Relaxed structures: Fm-3m SrF2(111) on P-3m1 MgO2H2(0001)

4 cells of SrF2(111) on 7 of MgO2H2(0001), with [01-1] along [5-4-10]; the film is strained by +1.1% and +1.1% in the plane and −0.9% along its normal. The learned potential PET-MAD placed the film on the substrate, for up to three pairs of terminations. DFT then relaxed up to 6 Å on each side of the interface, with the rest of the substrate held and the rest of the film rigid, and the same atoms of each slab alone.

The interface (48 F, 56 H, 28 Mg, 56 O and 24 Sr atoms), relaxed in r2SCAN+rVV10:
212
Lattice="-1.5599 8.1053 0 -6.2395 -5.4035 0 0 0 50.4" pbc="T T F"
H -6.228 -1.811 6.584
H -3.109 -1.811 6.584
H -4.668 0.891 6.584
H -1.549 0.891 6.584
H -6.228 3.593 6.584
H -3.109 3.593 6.584
H -1.549 6.295 6.584
O -6.234 -1.805 7.539
O -3.115 -1.805 7.539
O -4.675 0.896 7.539
O -1.555 0.896 7.539
O -6.234 3.598 7.539
O -3.115 3.598 7.539
O -1.555 6.3 7.539
Mg -4.675 -2.706 8.563
Mg -6.235 -0.004 8.563
Mg -3.115 -0.004 8.563
Mg -7.795 2.698 8.563
Mg -4.675 2.698 8.563
Mg -1.555 2.698 8.563
Mg -3.115 5.399 8.563
O -6.233 -3.607 9.609
O -4.673 -0.906 9.609
O -1.553 -0.906 9.609
O -6.233 1.796 9.609
O -3.113 1.796 9.609
O -4.673 4.498 9.609
O -1.553 4.498 9.609
H -6.237 -3.605 10.568
H -4.678 -0.904 10.568
H -1.558 -0.904 10.568
H -6.237 1.798 10.568
H -3.118 1.798 10.568
H -4.678 4.5 10.568
H -1.558 4.5 10.568
H -6.239 -1.801 11.189
H -3.12 -1.801 11.189
H -4.68 0.901 11.189
H -1.56 0.901 11.189
H -6.239 3.602 11.189
H -3.12 3.602 11.189
H -1.56 6.304 11.189
O -6.239 -1.801 12.154
O -3.12 -1.801 12.154
O -4.68 0.901 12.154
O -1.56 0.901 12.154
O -6.239 3.602 12.154
O -3.12 3.602 12.154
O -1.56 6.304 12.154
Mg -4.68 -2.702 13.192
Mg -6.239 0 13.192
Mg -3.12 0 13.192
Mg 0 0 13.192
Mg -4.68 2.702 13.192
Mg -1.56 2.702 13.192
Mg -3.12 5.404 13.192
O -6.239 -3.602 14.229
O -4.68 -0.901 14.229
O -1.56 -0.901 14.229
O -6.239 1.801 14.229
O -3.12 1.801 14.229
O -4.68 4.503 14.229
O -1.56 4.503 14.229
H -6.239 -3.602 15.194
H -4.68 -0.901 15.194
H -1.56 -0.901 15.194
H -6.239 1.801 15.194
H -3.12 1.801 15.194
H -4.68 4.503 15.194
H -1.56 4.503 15.194
H -6.239 -1.801 15.763
H -3.12 -1.801 15.763
H -4.68 0.901 15.763
H -1.56 0.901 15.763
H -6.239 3.602 15.763
H -3.12 3.602 15.763
H -1.56 6.304 15.763
O -6.239 -1.801 16.728
O -3.12 -1.801 16.728
O -4.68 0.901 16.728
O -1.56 0.901 16.728
O -6.239 3.602 16.728
O -3.12 3.602 16.728
O -1.56 6.304 16.728
Mg -4.68 -2.702 17.765
Mg -6.239 0 17.765
Mg -3.12 0 17.765
Mg 0 0 17.765
Mg -4.68 2.702 17.765
Mg -1.56 2.702 17.765
Mg -3.12 5.404 17.765
O -6.239 -3.602 18.803
O -4.68 -0.901 18.803
O -1.56 -0.901 18.803
O -6.239 1.801 18.803
O -3.12 1.801 18.803
O -4.68 4.503 18.803
O -1.56 4.503 18.803
H -6.212 -3.612 19.764
H -4.684 -0.87 19.764
H -1.56 -0.9 19.764
H -6.219 1.731 19.761
H -3.07 1.855 19.761
H -4.753 4.521 19.761
H -1.585 4.485 19.764
H -6.24 -1.799 20.352
H -3.122 -1.796 20.382
H -1.556 0.901 20.382
H -4.58 0.958 20.403
H -6.241 3.488 20.402
H -3.22 3.661 20.402
H -1.563 6.301 20.381
O -6.24 -1.799 21.314
O -3.127 -1.802 21.342
O -1.559 0.909 21.343
O -1.556 6.301 21.342
O -4.659 0.916 21.36
O -6.239 3.578 21.359
O -3.143 3.615 21.36
Mg -4.679 -2.689 22.348
Mg -6.251 -0.003 22.348
Mg -1.551 2.697 22.348
Mg -3.106 0.011 22.41
Mg -4.681 2.703 22.421
Mg -3.135 5.413 22.41
Mg -1.56 8.09 22.41
O -6.227 -3.598 23.404
O -4.69 -0.889 23.405
O -1.561 -0.899 23.372
O -1.564 4.491 23.404
O -6.227 1.805 23.505
O -3.129 1.814 23.507
O -4.686 4.491 23.506
H -5.958 -3.652 24.324
H -1.561 -0.897 24.336
H -4.774 -0.626 24.324
H -5.855 1.341 24.267
H -2.915 2.372 24.265
H -1.751 4.287 24.323
H -5.275 4.4 24.266
F -4.718 -3.604 25.8
F -5.437 0.43 25.8
F -2.333 3.195 25.8
F -1.563 -0.893 26.005
Sr -3.115 0.919 26.504
Sr -7.018 2.246 26.504
Sr -3.917 4.963 26.504
Sr -6.243 -1.794 26.555
F -3.93 -1.349 27.333
F -0.775 1.385 27.333
F -4.683 2.709 27.316
F -1.544 5.39 27.333
F -6.243 -1.793 29
F -3.124 0.912 28.97
F -7.02 2.259 28.97
F -3.905 4.959 28.97
Sr -3.9 -1.341 29.796
Sr -0.784 1.356 29.796
Sr -4.683 2.71 29.792
Sr -1.567 5.413 29.796
F -4.683 -3.594 30.603
F -1.564 -0.892 30.603
F -5.463 0.459 30.603
F -2.344 3.16 30.603
F -3.904 -1.343 32.283
F -0.785 1.359 32.283
F -4.684 2.71 32.283
F -1.565 5.412 32.283
Sr -4.684 -3.594 33.095
Sr -1.564 -0.892 33.095
Sr -5.463 0.459 33.095
Sr -2.344 3.161 33.095
F -6.243 -1.793 33.906
F -3.123 0.909 33.906
F -7.023 2.26 33.906
F -3.903 4.962 33.906
F -4.684 -3.594 35.586
F -1.565 -0.892 35.586
F -5.464 0.458 35.586
F -2.345 3.16 35.586
Sr -6.243 -1.793 36.397
Sr -3.124 0.909 36.397
Sr -7.023 2.26 36.397
Sr -3.904 4.962 36.397
F -3.903 -1.343 37.209
F -0.784 1.359 37.209
F -4.683 2.71 37.209
F -1.564 5.412 37.209
F -6.244 -1.793 38.889
F -3.124 0.909 38.889
F -7.024 2.26 38.889
F -3.904 4.961 38.889
Sr -3.905 -1.345 39.703
Sr -0.785 1.357 39.703
Sr -4.685 2.708 39.703
Sr -1.565 5.41 39.703
F -4.684 -3.592 40.523
F -1.565 -0.89 40.523
F -5.464 0.46 40.523
F -2.345 3.162 40.523
F -3.903 -1.34 42.17
F -0.783 1.362 42.17
F -4.683 2.713 42.17
F -1.563 5.414 42.17
Sr -4.682 -3.592 42.987
Sr -1.562 -0.89 42.987
Sr -5.462 0.461 42.987
Sr -2.342 3.162 42.987
F -6.245 -1.788 43.776
F -3.125 0.914 43.776
F -7.025 2.265 43.776
F -3.905 4.967 43.776

The strained slab of Fm-3m SrF2(111) alone (48 F and 24 Sr atoms), relaxed in r2SCAN+rVV10:
72
Lattice="-1.5599 8.1053 0 -6.2395 -5.4035 0 0 0 32" pbc="T T F"
F -4.681 -3.589 6.968
F -1.561 -0.889 6.971
F -5.462 0.462 6.97
F -2.341 3.165 6.97
Sr -6.244 -1.792 7.76
Sr -3.123 0.91 7.76
Sr -7.022 2.262 7.76
Sr -3.902 4.963 7.76
F -3.903 -1.341 8.58
F -0.783 1.361 8.577
F -4.683 2.711 8.578
F -1.564 5.413 8.58
F -6.243 -1.791 10.224
F -3.123 0.913 10.222
F -7.022 2.263 10.224
F -3.904 4.962 10.224
Sr -3.906 -1.343 11.045
Sr -0.783 1.36 11.045
Sr -4.682 2.712 11.045
Sr -1.565 5.414 11.045
F -4.684 -3.592 11.859
F -1.565 -0.891 11.859
F -5.464 0.46 11.859
F -2.345 3.162 11.859
F -3.906 -1.341 13.539
F -0.786 1.361 13.539
F -4.685 2.711 13.539
F -1.566 5.413 13.539
Sr -4.685 -3.592 14.351
Sr -1.565 -0.891 14.351
Sr -5.465 0.46 14.351
Sr -2.345 3.162 14.351
F -6.244 -1.791 15.162
F -3.124 0.91 15.162
F -7.024 2.261 15.162
F -3.905 4.963 15.162
F -4.685 -3.593 16.842
F -1.566 -0.891 16.842
F -5.465 0.46 16.842
F -2.346 3.162 16.842
Sr -6.244 -1.791 17.654
Sr -3.125 0.911 17.654
Sr -7.024 2.262 17.654
Sr -3.905 4.963 17.654
F -3.905 -1.341 18.465
F -0.785 1.361 18.465
F -4.684 2.712 18.465
F -1.565 5.413 18.465
F -6.245 -1.792 20.145
F -3.126 0.91 20.145
F -7.025 2.261 20.145
F -3.906 4.963 20.145
Sr -3.906 -1.343 20.959
Sr -0.786 1.359 20.959
Sr -4.686 2.71 20.959
Sr -1.566 5.411 20.959
F -4.685 -3.591 21.779
F -1.566 -0.889 21.779
F -5.465 0.462 21.779
F -2.346 3.164 21.779
F -3.904 -1.338 23.426
F -0.785 1.363 23.426
F -4.684 2.714 23.426
F -1.565 5.416 23.426
Sr -4.683 -3.591 24.243
Sr -1.563 -0.889 24.243
Sr -5.463 0.462 24.243
Sr -2.344 3.164 24.243
F -6.246 -1.786 25.032
F -3.126 0.916 25.032
F -7.026 2.266 25.032
F -3.906 4.968 25.032
